Relaxed crystal structures

ZnSn2O5 (Cmcm), relaxed in HSE06:
{"group": "Cmcm", "cell": {"a": 3.925, "b": 10.317, "c": 10.296}, "sites": [["Zn", "4c", 0, 0.1811, 0.25], ["Sn", "8f", 0, 0.1368, 0.5668], ["O", "4c", 0, 0.777, 0.25], ["O", "8f", 0, 0.0509, 0.1125], ["O", "8f", 0, 0.3075, 0.0595]]}

Pb2ZnO5 (Cmcm), relaxed in HSE06:
{"group": "Cmcm", "cell": {"a": 4.103, "b": 10.772, "c": 10.462}, "sites": [["Zn", "4c", 0, 0.1849, 0.25], ["Pb", "8f", 0, 0.1361, 0.5691], ["O", "4c", 0, 0.7662, 0.25], ["O", "8f", 0, 0.0533, 0.1159], ["O", "8f", 0, 0.3018, 0.0711]]}

CdGe2O5 (Cmcm), relaxed in HSE06:
{"group": "Cmcm", "cell": {"a": 3.282, "b": 11.034, "c": 10.393}, "sites": [["Cd", "4c", 0, 0.1954, 0.25], ["Ge", "8f", 0, 0.1039, 0.5771], ["O", "4c", 0, 0.8384, 0.25], ["O", "8f", 0, 0.0559, 0.1006], ["O", "8f", 0, 0.3276, 0.0597]]}

CdSn2O5 (Cmcm), relaxed in HSE06:
{"group": "Cmcm", "cell": {"a": 3.918, "b": 10.678, "c": 10.701}, "sites": [["Cd", "4c", 0, 0.1879, 0.25], ["Sn", "8f", 0, 0.1335, 0.564], ["O", "4c", 0, 0.7998, 0.25], ["O", "8f", 0, 0.0481, 0.107], ["O", "8f", 0, 0.3074, 0.0525]]}
